Relaxed surfaces of Mn2TiW (Fm-3m)

Miller indices refer to the conventional cell with roughly a = 6.0 Å. A slab's termination, or an adsorbate's site, needn't be the most stable one. Unless it was free, the lattice is the bulk crystal's, which may come from another functional.

A (110) slab (14 Mn, 7 Ti and 7 W atoms), relaxed in r2SCAN:
28
Lattice="4.1913 0 0 0 5.9274 0 0 0 27.314" pbc="T T F"
Ti 0 0 7.282
Mn 2.096 1.524 7.512
W 0 2.964 7.462
Mn 2.096 4.403 7.512
W 2.096 0 9.428
Mn 0 1.479 9.465
Ti 2.096 2.964 9.473
Mn 0 4.449 9.465
Ti 0 0 11.557
Mn 2.096 1.482 11.571
W 0 2.964 11.57
Mn 2.096 4.446 11.571
W 2.096 0 13.657
Mn 0 1.482 13.657
Ti 2.096 2.964 13.657
Mn 0 4.445 13.657
Mn 2.096 1.482 15.743
W 0 2.964 15.744
Mn 2.096 4.446 15.743
Ti 0 0 15.757
Mn 0 1.479 17.849
Ti 2.096 2.964 17.841
Mn 0 4.449 17.849
W 2.096 0 17.885
Mn 2.096 1.524 19.802
Mn 2.096 4.403 19.802
W 0 2.964 19.852
Ti 0 0 20.032

A (111) slab (10 Mn, 5 Ti and 5 W atoms), relaxed in r2SCAN with the first 10 atoms held:
20
Lattice="4.1913 0 0 -2.0957 3.6298 0 0 0 30.9954" pbc="T T F"
Mn 2.096 1.21 11.648
W 0 0 12.503
Mn 0 2.42 13.359
Ti 2.096 1.21 14.214
Mn 0 0 15.07
W 0 2.42 15.925
Mn 2.096 1.21 16.781
Ti 0 0 17.637
Mn 0 2.42 18.492
W 2.096 1.21 19.348
Ti 0 0 7.476
Mn 0 2.42 8.359
W 2.096 1.21 9.039
Mn 0 0 9.921
Ti 0 2.42 10.781
Mn 0 0 20.219
Ti 0 2.42 21.096
Mn 2.096 1.21 21.942
W 0 0 22.696
Mn 0 2.42 23.396

A (331) slab (32 Mn, 16 Ti and 16 W atoms), relaxed in r2SCAN:
64
Lattice="4.1913 0 0 0 18.2695 0 0 0 25.6187" pbc="T T F"
Ti 0 0.011 7.495
Mn 0 7.604 7.911
Mn 2.096 16.832 7.904
W 2.096 6.234 8.199
W 0 15.403 8.152
Mn 0 4.85 8.532
Mn 2.096 14.027 8.509
Ti 2.096 3.321 8.61
Ti 0 12.474 8.635
Mn 0 1.877 9.155
Mn 2.096 11.015 9.175
W 2.096 0.51 9.39
W 0 9.599 9.439
Mn 2.096 8.173 9.742
Mn 0 17.31 9.761
Ti 0 6.737 10.095
Ti 2.096 15.884 10.107
Mn 2.096 5.291 10.418
Mn 0 14.421 10.426
W 0 3.836 10.739
W 2.096 12.976 10.713
Mn 2.096 2.445 11.1
Mn 0 11.556 11.086
Ti 2.096 10.116 11.425
Ti 0 0.967 11.45
Mn 0 8.672 11.788
Mn 2.096 17.8 11.798
W 2.096 7.215 12.138
W 0 16.344 12.151
Mn 0 5.777 12.479
Mn 2.096 14.903 12.473
Ti 2.096 4.335 12.829
Ti 0 13.454 12.789
Mn 0 2.886 13.145
Mn 2.096 12.011 13.14
W 2.096 1.444 13.468
W 0 10.573 13.48
Mn 2.096 9.117 13.831
Mn 0 18.258 13.821
Ti 0 7.673 14.194
Ti 2.096 16.822 14.168
Mn 2.096 6.232 14.533
Mn 0 15.344 14.519
W 0 4.813 14.906
W 2.096 13.953 14.879
Mn 2.096 3.368 15.193
Mn 0 12.498 15.201
Ti 0 1.905 15.511
Ti 2.096 11.052 15.524
Mn 2.096 0.479 15.858
Mn 0 9.616 15.877
W 2.096 8.19 16.18
W 0 17.278 16.229
Mn 0 6.774 16.444
Mn 2.096 15.912 16.464
Ti 2.096 5.315 16.983
Ti 0 14.468 17.009
Mn 0 3.762 17.11
Mn 2.096 12.939 17.087
W 0 11.554 17.42
W 2.096 2.386 17.466
Mn 0 0.957 17.715
Mn 2.096 10.185 17.707
Ti 2.096 17.778 18.123

A (100) slab (10 Mn, 5 Ti and 5 W atoms), relaxed in r2SCAN with the first 8 atoms held:
20
Lattice="4.1913 0 0 0 4.1913 0 0 0 28.0767" pbc="T T F"
Mn 2.096 0 11.816
Mn 0 2.096 11.816
Ti 0 0 13.297
W 2.096 2.096 13.297
Mn 2.096 0 14.779
Mn 0 2.096 14.779
W 0 0 16.261
Ti 2.096 2.096 16.261
Ti 0 0 7.311
W 2.096 2.096 7.57
Mn 2.096 0 8.814
Mn 0 2.096 8.814
W 0 0 10.352
Ti 2.096 2.096 10.361
Mn 2.096 0 17.684
Mn 0 2.096 17.684
Ti 0 0 19.251
W 2.096 2.096 19.256
Mn 2.096 0 20.506
Mn 0 2.096 20.506

A (211) slab (18 Mn, 9 Ti and 9 W atoms), relaxed in r2SCAN:
36
Lattice="4.1913 0 0 0 10.2666 0 0 0 24.4194" pbc="T T F"
Ti 2.096 0.085 7.43
W 2.096 5.175 7.545
Mn 2.096 7.619 7.547
Mn 2.096 2.579 7.586
Ti 0 6.878 8.477
W 0 1.727 8.564
Mn 0 4.331 8.579
Mn 0 9.481 8.612
W 2.096 8.54 9.744
Mn 2.096 0.828 9.798
Ti 2.096 3.381 9.788
Mn 2.096 5.953 9.769
Mn 0 2.559 11.003
W 0 5.131 11.001
Mn 0 7.681 10.989
Ti 0 10.259 10.986
W 2.096 1.711 12.21
Mn 2.096 4.286 12.208
Ti 2.096 6.844 12.21
Mn 2.096 9.403 12.211
Mn 0 0.863 13.417
Ti 0 3.43 13.433
Mn 0 6.008 13.43
W 0 8.558 13.418
Ti 2.096 0.041 14.632
Mn 2.096 2.594 14.621
Mn 2.096 7.736 14.65
W 2.096 5.149 14.675
Mn 0 4.208 15.807
Mn 0 9.358 15.841
W 0 1.695 15.856
Ti 0 6.81 15.943
Mn 2.096 0.843 16.833
Mn 2.096 6.07 16.872
W 2.096 8.513 16.874
Ti 2.096 3.337 16.989
